Relaxed structures: Pnma Sb2S3(100) on I-42d CuInS2(110)

2 cells of Sb2S3(100) on 2 of CuInS2(110), with [010] along [1-10]; the film is strained by +1.2% and −1.1% in the plane and +0.2% along its normal. The learned potential PET-MAD placed the film on the substrate, for up to three pairs of terminations. DFT then relaxed up to 6 Å on each side of the interface, with the rest of the substrate held and the rest of the film rigid, and the same atoms of each slab alone.

The interface (24 Cu, 24 In, 96 S and 32 Sb atoms), relaxed in r2SCAN+rVV10:
176
Lattice="4.4591 6.3681 0 -9.0945 6.3681 0 0 0 60.48" pbc="T T F"
S 1.046 3.769 7.521
S -1.272 10.137 7.521
S -1.075 0.843 7.645
S -3.393 7.211 7.645
Cu -0.854 2.984 8.321
In -5.427 5.997 8.253
In 1.35 5.997 8.253
Cu -3.172 9.352 8.321
Cu -4.719 3.312 9.503
Cu 2.058 3.312 9.503
S -2.435 3.916 9.59
S -4.753 10.284 9.59
In -9.027 6.399 9.67
In -2.251 6.399 9.67
S -6.765 7.344 9.81
S 0.012 7.344 9.81
S -5.639 4.064 11.495
S 1.138 4.064 11.495
In -1.183 3.179 11.605
Cu -5.688 6.367 11.605
Cu 1.089 6.367 11.605
In -3.501 9.547 11.605
S -3.504 7.072 11.73
S 3.273 7.072 11.73
S -6.908 7.072 13.441
S -0.131 7.072 13.441
Cu 0 0 13.554
In -4.547 3.184 13.554
In 2.229 3.184 13.554
Cu -2.318 6.368 13.554
S -2.231 4.072 13.667
S -4.549 10.441 13.667
S -1.072 0.888 15.385
S -3.39 7.256 15.385
Cu -1.159 3.184 15.498
In -5.706 6.368 15.498
In 1.071 6.368 15.498
Cu -3.477 9.552 15.498
S 1.028 3.888 15.61
S -1.29 10.256 15.61
S -2.36 3.888 17.328
S -4.678 10.256 17.328
In 0 0 17.441
Cu -4.547 3.184 17.441
Cu 2.23 3.184 17.441
In -2.318 6.368 17.441
S -6.778 7.256 17.554
S -0.001 7.257 17.554
S -5.619 4.072 19.272
S 1.157 4.073 19.272
In -1.159 3.184 19.385
Cu -5.706 6.368 19.385
Cu 1.071 6.368 19.385
In -3.477 9.552 19.385
S -3.519 7.072 19.497
S 3.257 7.072 19.497
S -6.908 7.072 21.215
S -0.131 7.072 21.215
Cu 0 0 21.328
In -4.547 3.184 21.328
In 2.23 3.184 21.328
Cu -2.318 6.368 21.328
S -2.231 4.072 21.441
S -4.549 10.441 21.441
S -1.072 0.888 23.159
S -3.39 7.256 23.159
Cu -1.159 3.184 23.272
In -5.706 6.368 23.272
In 1.071 6.368 23.272
Cu -3.477 9.552 23.272
S 1.028 3.888 23.384
S -1.29 10.256 23.384
S -4.756 10.277 25.035
S -2.299 3.831 25.151
In -2.284 6.313 25.165
Cu -0.032 9.498 25.193
Cu 2.142 3.258 25.331
In 4.407 6.378 25.25
S -6.849 7.316 25.275
S 0.031 7.199 25.379
S -5.743 4.146 26.83
Cu -5.869 6.433 27.125
S -3.629 7.04 27.113
In -3.559 9.511 27.056
In -1.024 3.195 27.234
S 1.26 4.078 27.296
S 3.217 7.082 27.347
Cu 0.991 6.387 27.398
In 0.028 9.287 28.423
Cu -2.138 6.204 28.514
Cu -8.712 6.169 28.572
S -2.4 4.08 29.149
S -6.705 6.855 29.138
S -0.246 7.056 29.218
S -4.396 10.371 29.157
In -6.617 9.262 29.271
S -0.012 2.363 31.066
S 2.139 5.442 31.121
Sb -0.352 4.865 31.761
Sb 1.806 8.058 31.762
S -5.741 8.697 31.965
S -3.548 11.872 32.038
S -2.939 4.273 32.875
S -0.634 7.517 32.873
Sb -7.866 7.782 33.091
Sb -5.613 10.967 33.149
Sb -3.634 7.179 33.755
Sb -1.413 10.377 33.767
S 2.697 7.51 33.999
S 0.396 4.352 34.059
S -5.764 6.343 34.838
S -3.569 9.482 34.845
Sb -2.084 3.715 35.13
Sb 0.149 6.914 35.148
S -2.389 6.324 35.758
S -0.203 9.521 35.791
S 1.01 1.548 36.815
S 3.239 4.732 36.815
Sb -5.575 8.511 37.467
Sb -3.345 11.695 37.467
S -0.14 4.729 37.764
S 2.089 7.913 37.764
S -5.246 5.932 38.607
S -3.016 9.116 38.607
Sb -0.225 2.42 38.848
Sb 2.004 5.604 38.848
Sb -2.287 6.218 39.477
Sb -0.057 9.402 39.477
S -6.371 9.09 39.733
S -4.142 12.274 39.733
S -2.4 3.922 40.583
S -0.17 7.107 40.583
Sb -6.03 6.519 40.874
Sb -3.8 9.703 40.874
S -3.517 7.101 41.511
S -1.288 10.285 41.511
S -0.1 2.322 42.565
S 2.129 5.506 42.565
Sb -0.376 4.92 43.215
Sb 1.853 8.104 43.215
S -5.809 8.701 43.508
S -3.58 11.885 43.508
S -2.944 4.316 44.344
S -0.715 7.5 44.344
Sb -7.948 7.822 44.59
Sb -5.718 11.006 44.59
Sb -3.667 7.206 45.217
Sb -1.437 10.39 45.217
S 0.423 4.334 45.477
S 2.653 7.518 45.477
S -5.79 6.322 46.309
S -3.56 9.507 46.309
Sb -2.141 3.742 46.606
Sb 0.089 6.926 46.606
S -2.434 6.327 47.25
S -0.204 9.511 47.25
S 0.971 1.589 48.243
S 3.201 4.773 48.243
Sb -5.561 8.55 48.91
Sb -3.332 11.734 48.91
S -0.17 4.755 49.268
S 2.059 7.94 49.268
S -5.287 5.968 50.012
S -3.058 9.152 50.012
Sb -0.188 2.399 50.304
Sb 2.041 5.584 50.304
Sb -2.137 6.13 51.009
Sb 0.092 9.314 51.009
S -6.424 9.137 51.138
S -4.194 12.321 51.138
S -2.361 3.915 52.2
S -0.131 7.099 52.2
Sb -6.008 6.478 52.284
Sb -3.778 9.662 52.284
S -3.563 7.131 52.961
S -1.333 10.316 52.961

The strained slab of Pnma Sb2S3(100) alone (48 S and 32 Sb atoms), relaxed in r2SCAN+rVV10:
80
Lattice="4.4591 6.3681 0 -9.0945 6.3681 0 0 0 35.84" pbc="T T F"
S -0.12 2.315 6.978
S 2.109 5.499 6.978
Sb -0.351 4.846 7.672
Sb 1.879 8.03 7.672
S -5.777 8.65 7.766
S -3.548 11.834 7.766
S -2.973 4.312 8.815
S -0.744 7.496 8.815
Sb -7.82 7.707 8.931
Sb -5.59 10.892 8.931
Sb -3.65 7.158 9.655
Sb -1.42 10.342 9.655
S 0.385 4.334 9.937
S 2.614 7.518 9.936
S -5.837 6.319 10.701
S -3.608 9.503 10.701
Sb -2.143 3.723 11.053
Sb 0.086 6.907 11.053
S -2.471 6.332 11.706
S -0.241 9.516 11.706
S 1.003 1.525 12.703
S 3.232 4.709 12.703
Sb -5.582 8.488 13.355
Sb -3.352 11.672 13.355
S -0.147 4.706 13.652
S 2.082 7.89 13.652
S -5.253 5.91 14.495
S -3.023 9.094 14.495
Sb -0.232 2.397 14.736
Sb 1.997 5.581 14.736
Sb -2.294 6.195 15.366
Sb -0.064 9.379 15.366
S -6.378 9.067 15.621
S -4.149 12.251 15.621
S -2.407 3.9 16.471
S -0.177 7.084 16.471
Sb -6.037 6.496 16.762
Sb -3.807 9.68 16.762
S -3.524 7.078 17.399
S -1.294 10.262 17.399
S -0.107 2.299 18.453
S 2.122 5.483 18.453
Sb -0.383 4.897 19.104
Sb 1.846 8.081 19.104
S -5.816 8.678 19.397
S -3.586 11.862 19.397
S -2.951 4.293 20.233
S -0.721 7.477 20.233
Sb -7.955 7.799 20.479
Sb -5.725 10.983 20.479
Sb -3.673 7.183 21.105
Sb -1.444 10.367 21.105
S 0.417 4.311 21.365
S 2.646 7.495 21.365
S -5.796 6.3 22.198
S -3.567 9.484 22.198
Sb -2.148 3.719 22.494
Sb 0.082 6.904 22.494
S -2.441 6.304 23.138
S -0.211 9.488 23.138
S 0.965 1.566 24.131
S 3.194 4.75 24.131
Sb -5.568 8.527 24.798
Sb -3.339 11.711 24.798
S -0.177 4.733 25.156
S 2.052 7.917 25.156
S -5.294 5.945 25.9
S -3.065 9.129 25.9
Sb -0.195 2.377 26.192
Sb 2.034 5.561 26.192
Sb -2.144 6.107 26.897
Sb 0.085 9.291 26.897
S -6.431 9.114 27.026
S -4.201 12.298 27.026
S -2.368 3.892 28.089
S -0.138 7.076 28.089
Sb -6.015 6.455 28.172
Sb -3.785 9.639 28.172
S -3.57 7.109 28.849
S -1.34 10.293 28.849
